Relaxed surfaces of Mo2BC (Cmcm)

Miller indices refer to the conventional cell with roughly a = 3.1 Å, b = 17.4 Å, c = 3.0 Å. A slab's termination, or an adsorbate's site, needn't be the most stable one. Unless it was free, the lattice is the bulk crystal's, which may come from another functional.

A (010) slab with H added as an adsorbate (B8C8HMo16), relaxed in r2SCAN with the first 16 atoms held:
33
Lattice="0 6.1964 0 -6.1299 -3.0982 0 0 0 21.2446" pbc="T T F"
C -5.364 0 6.008
C -2.299 0 6.008
C -5.364 3.098 6.008
C -2.299 3.098 6.008
Mo -3.831 -1.549 6.236
Mo -3.831 1.549 6.236
Mo -0.766 1.549 6.236
Mo -0.766 4.647 6.236
Mo -5.364 0 8.134
Mo -2.299 0 8.134
Mo -5.364 3.098 8.134
Mo -2.299 3.098 8.134
B -3.831 -1.549 8.864
B -3.831 1.549 8.864
B -0.766 1.549 8.864
B -0.766 4.647 8.864
B -5.364 -1.549 9.857
B -5.364 1.549 9.871
B -2.305 1.549 9.899
B -2.293 4.647 9.899
Mo -3.853 -0.003 10.613
Mo -0.744 0.003 10.613
Mo -3.853 3.101 10.613
Mo -0.744 3.095 10.613
Mo -5.364 1.549 12.509
Mo -2.337 1.549 12.491
Mo -2.261 4.647 12.491
Mo -5.364 -1.549 12.588
C -3.825 0.012 12.732
C -0.773 -0.012 12.732
C -3.825 3.087 12.732
C -0.773 3.11 12.732
H -5.364 -1.549 14.285

A (010) slab with H added as an adsorbate (B8C8HMo16), relaxed in r2SCAN with the first 16 atoms held:
33
Lattice="0 6.1964 0 -6.1299 -3.0982 0 0 0 21.2446" pbc="T T F"
C -5.364 0 6.008
C -2.299 0 6.008
C -5.364 3.098 6.008
C -2.299 3.098 6.008
Mo -3.831 -1.549 6.236
Mo -3.831 1.549 6.236
Mo -0.766 1.549 6.236
Mo -0.766 4.647 6.236
Mo -5.364 0 8.134
Mo -2.299 0 8.134
Mo -5.364 3.098 8.134
Mo -2.299 3.098 8.134
B -3.831 -1.549 8.864
B -3.831 1.549 8.864
B -0.766 1.549 8.864
B -0.766 4.647 8.864
B -5.352 -1.553 9.883
B -5.364 1.551 9.884
B -2.298 1.551 9.884
B -2.311 4.644 9.883
Mo -3.831 0.009 10.599
Mo -0.765 0.003 10.588
Mo -3.831 3.086 10.641
Mo -0.768 3.101 10.588
Mo -5.368 -1.482 12.48
Mo -5.517 1.47 12.477
Mo -2.145 1.47 12.477
Mo -2.295 4.714 12.48
C -3.831 0.04 12.721
C -0.729 -0.006 12.768
C -0.803 3.092 12.768
C -3.831 3.187 12.815
H -3.831 2.661 13.8

A (010) slab with CH3 added as an adsorbate (B8C9H3Mo16), relaxed in r2SCAN with the first 16 atoms held:
36
Lattice="0 6.1964 0 -6.1299 -3.0982 0 0 0 21.2446" pbc="T T F"
C -5.364 0 6.008
C -2.299 0 6.008
C -5.364 3.098 6.008
C -2.299 3.098 6.008
Mo -3.831 -1.549 6.236
Mo -3.831 1.549 6.236
Mo -0.766 1.549 6.236
Mo -0.766 4.647 6.236
Mo -5.364 0 8.134
Mo -2.299 0 8.134
Mo -5.364 3.098 8.134
Mo -2.299 3.098 8.134
B -3.831 -1.549 8.864
B -3.831 1.549 8.864
B -0.766 1.549 8.864
B -0.766 4.647 8.864
B -5.364 -1.549 9.859
B -5.364 1.549 9.871
B -2.306 1.549 9.901
B -2.293 4.647 9.902
Mo -3.856 -0.004 10.611
Mo -0.742 0.005 10.614
Mo -3.856 3.102 10.611
Mo -0.742 3.093 10.614
Mo -5.368 1.549 12.518
Mo -2.334 1.549 12.489
Mo -2.259 4.647 12.494
Mo -5.384 -1.549 12.634
C -3.821 0.016 12.719
C -0.778 -0.015 12.734
C -3.821 3.082 12.719
C -0.778 3.113 12.734
C -5.438 -1.549 14.84
H -4.937 -2.435 15.228
H -4.937 -0.663 15.228
H -0.339 1.549 15.193

A (010) slab with CH3 added as an adsorbate (B8C9H3Mo16), relaxed in r2SCAN with the first 16 atoms held:
36
Lattice="0 6.1964 0 -6.1299 -3.0982 0 0 0 21.2446" pbc="T T F"
C -5.364 0 6.008
C -2.299 0 6.008
C -5.364 3.098 6.008
C -2.299 3.098 6.008
Mo -3.831 -1.549 6.236
Mo -3.831 1.549 6.236
Mo -0.766 1.549 6.236
Mo -0.766 4.647 6.236
Mo -5.364 0 8.134
Mo -2.299 0 8.134
Mo -5.364 3.098 8.134
Mo -2.299 3.098 8.134
B -3.831 -1.549 8.864
B -3.831 1.549 8.864
B -0.766 1.549 8.864
B -0.766 4.647 8.864
B -5.366 -1.549 9.877
B -5.355 1.551 9.884
B -2.307 1.551 9.884
B -2.297 4.647 9.877
Mo -3.831 -0.005 10.592
Mo -0.765 -0.005 10.599
Mo -3.831 3.114 10.641
Mo -0.768 3.094 10.599
Mo -5.475 -1.509 12.481
Mo -5.395 1.46 12.471
Mo -2.267 1.46 12.471
Mo -2.187 4.687 12.481
C -3.831 -0.028 12.696
C -0.723 -0.015 12.772
C -0.81 3.084 12.772
C -3.831 3.047 12.863
C -3.831 3.586 14.276
H -4.716 -1.959 14.536
H -2.947 4.238 14.536
H -3.831 2.792 15.032
